Relaxed structures: Pa-3 PdSb2(100) on F-43m LuNiSb(110)

2 cells of PdSb2(100) on 3 of LuNiSb(110), with [010] along [001]; the film is strained by +1.2% and −4.6% in the plane and +1.9% along its normal. The learned potential PET-MAD placed the film on the substrate, for up to three pairs of terminations. DFT then relaxed up to 6 Å on each side of the interface, with the rest of the substrate held and the rest of the film rigid, and the same atoms of each slab alone.

The interface (33 Lu, 33 Ni, 16 Pd and 65 Sb atoms), relaxed in r2SCAN+rVV10:
147
Lattice="0 6.1986 0 -13.1492 0 0 0 0 50.4" pbc="T T F"
Sb -8.767 3.116 7.346
Sb -4.384 3.116 7.346
Sb -0.001 3.116 7.346
Lu -8.766 0.015 7.433
Lu -4.383 0.015 7.433
Lu 0 0.015 7.433
Ni -10.957 4.602 7.582
Ni -6.574 4.602 7.582
Ni -2.191 4.602 7.582
Sb -10.958 0.011 9.622
Sb -6.575 0.011 9.622
Sb -2.192 0.011 9.622
Ni -8.767 1.529 9.636
Ni -4.383 1.529 9.636
Ni 0 1.529 9.636
Lu -10.958 3.095 9.612
Lu -6.575 3.095 9.612
Lu -2.192 3.095 9.612
Sb -8.767 3.094 11.82
Sb -4.383 3.094 11.82
Sb 0 3.094 11.82
Ni -10.958 4.648 11.815
Ni -6.575 4.648 11.815
Ni -2.192 4.648 11.815
Lu -8.766 6.194 11.822
Lu -4.383 6.194 11.822
Lu 0 6.194 11.822
Sb -10.958 0 14.006
Sb -6.575 0 14.006
Sb -2.192 0 14.006
Ni -8.766 1.55 14.006
Ni -4.383 1.55 14.006
Ni 0 1.55 14.006
Lu -10.958 3.099 14.006
Lu -6.575 3.099 14.006
Lu -2.192 3.099 14.006
Lu -8.766 0 16.198
Lu -4.383 0 16.198
Lu 0 0 16.198
Sb -8.766 3.099 16.198
Sb -4.383 3.099 16.198
Sb 0 3.099 16.198
Ni -10.958 4.649 16.198
Ni -6.575 4.649 16.198
Ni -2.192 4.649 16.198
Sb -10.958 0 18.389
Sb -6.575 0 18.389
Sb -2.192 0 18.389
Ni -8.766 1.55 18.389
Ni -4.383 1.55 18.389
Ni 0 1.55 18.389
Lu -10.958 3.099 18.389
Lu -6.575 3.099 18.389
Lu -2.192 3.099 18.389
Lu -8.766 0 20.581
Lu -4.383 0 20.581
Lu 0 0 20.581
Sb -8.766 3.099 20.581
Sb -4.383 3.099 20.581
Sb 0 3.099 20.581
Ni -10.958 4.649 20.581
Ni -6.575 4.649 20.581
Ni -2.192 4.649 20.581
Sb -10.958 0 22.772
Sb -6.575 0 22.772
Sb -2.192 0 22.772
Ni -8.766 1.55 22.772
Ni -4.383 1.55 22.772
Ni 0 1.55 22.772
Lu -10.958 3.099 22.772
Lu -6.575 3.099 22.772
Lu -2.192 3.099 22.772
Lu -4.338 0.005 24.938
Ni -6.564 4.636 24.933
Lu -8.795 6.189 24.919
Lu -0.001 0 24.991
Sb -13.147 3.096 24.961
Sb -8.738 3.101 24.971
Sb -4.397 3.111 24.982
Ni -10.961 4.645 24.953
Ni -2.184 4.653 24.962
Sb -6.565 0.137 26.919
Ni -8.745 1.55 27.114
Lu -10.938 3.079 27.133
Lu -2.193 3.112 27.146
Sb -2.226 0.013 27.199
Ni -13.147 1.548 27.19
Ni -4.381 1.578 27.164
Sb -10.907 6.181 27.163
Lu -6.557 3.218 27.336
Lu -8.409 5.89 29.194
Sb -0.008 3.186 29.285
Ni -10.897 4.621 29.269
Ni -2.246 4.705 29.318
Lu -4.814 6.048 29.278
Lu -13.106 6.148 29.335
Sb -8.858 2.882 29.377
Sb -4.213 3.014 29.407
Ni -6.506 3.849 30.201
Sb -6.729 1.301 31.264
Sb -10.211 5.953 31.447
Sb -2.983 5.997 31.463
Sb -13.134 1.509 31.792
Pd -4.288 2.057 32.089
Pd -7.67 5.191 32.209
Pd -0.84 5.221 32.51
Pd -10.757 2.093 32.555
Sb -5.152 4.515 32.738
Sb -8.324 2.797 33.116
Sb -1.95 2.916 33.196
Sb -11.632 4.437 33.266
Sb -5.163 1.38 34.606
Sb -8.46 5.921 34.707
Sb -1.907 5.959 34.846
Sb -11.759 1.356 34.92
Pd -4.331 5.201 35.51
Pd -7.537 2.104 35.573
Pd -1.05 2.143 35.628
Pd -10.841 5.188 35.665
Sb -3.506 2.826 36.405
Sb -6.717 4.525 36.418
Sb -9.945 2.816 36.481
Sb -0.143 4.492 36.483
Sb -6.698 1.369 38.035
Sb -0.123 1.369 38.035
Sb -9.981 5.933 38.039
Sb -3.406 5.933 38.039
Pd -10.852 2.1 38.895
Pd -4.278 2.1 38.895
Pd -7.561 5.201 38.898
Pd -0.986 5.201 38.898
Sb -8.447 2.841 39.74
Sb -1.872 2.841 39.74
Sb -11.73 4.459 39.738
Sb -5.155 4.459 39.738
Sb -11.47 1.417 41.46
Sb -4.895 1.417 41.46
Sb -8.18 5.873 41.464
Sb -1.606 5.873 41.464
Pd -7.367 2.123 42.009
Pd -0.792 2.123 42.009
Pd -10.652 5.168 42.01
Pd -4.077 5.168 42.01
Sb -9.641 2.957 43.054
Sb -3.067 2.957 43.054
Sb -12.927 4.332 43.056
Sb -6.353 4.332 43.056

The strained slab of Pa-3 PdSb2(100) alone (16 Pd and 32 Sb atoms), relaxed in r2SCAN+rVV10:
48
Lattice="0 6.1986 0 -13.1492 0 0 0 0 25.6" pbc="T T F"
Sb -12.816 1.256 7.056
Sb -6.241 1.256 7.056
Sb -9.528 6.082 7.056
Sb -2.954 6.082 7.056
Pd -10.546 2.099 8.069
Pd -3.972 2.099 8.069
Pd -7.259 5.24 8.069
Pd -0.684 5.24 8.069
Sb -8.073 2.799 8.613
Sb -1.499 2.799 8.613
Sb -11.361 4.54 8.615
Sb -4.786 4.54 8.615
Sb -11.734 1.395 10.302
Sb -5.159 1.395 10.302
Sb -8.446 5.945 10.302
Sb -1.871 5.945 10.302
Pd -7.543 2.123 11.159
Pd -0.969 2.123 11.159
Pd -10.829 5.219 11.162
Pd -4.254 5.219 11.162
Sb -9.978 2.836 11.993
Sb -3.404 2.836 11.993
Sb -6.689 4.505 11.994
Sb -0.114 4.505 11.994
Sb -6.67 1.388 13.589
Sb -0.096 1.388 13.589
Sb -9.953 5.952 13.593
Sb -3.378 5.952 13.593
Pd -10.825 2.119 14.449
Pd -4.25 2.119 14.449
Pd -7.533 5.22 14.452
Pd -0.959 5.22 14.452
Sb -8.419 2.86 15.295
Sb -1.845 2.86 15.295
Sb -11.702 4.478 15.292
Sb -5.128 4.478 15.292
Sb -11.442 1.436 17.014
Sb -4.867 1.436 17.014
Sb -8.153 5.892 17.018
Sb -1.578 5.892 17.018
Pd -7.339 2.142 17.563
Pd -0.764 2.142 17.563
Pd -10.624 5.187 17.565
Pd -4.05 5.187 17.565
Sb -9.613 2.977 18.609
Sb -3.039 2.977 18.609
Sb -12.9 4.352 18.611
Sb -6.325 4.352 18.611
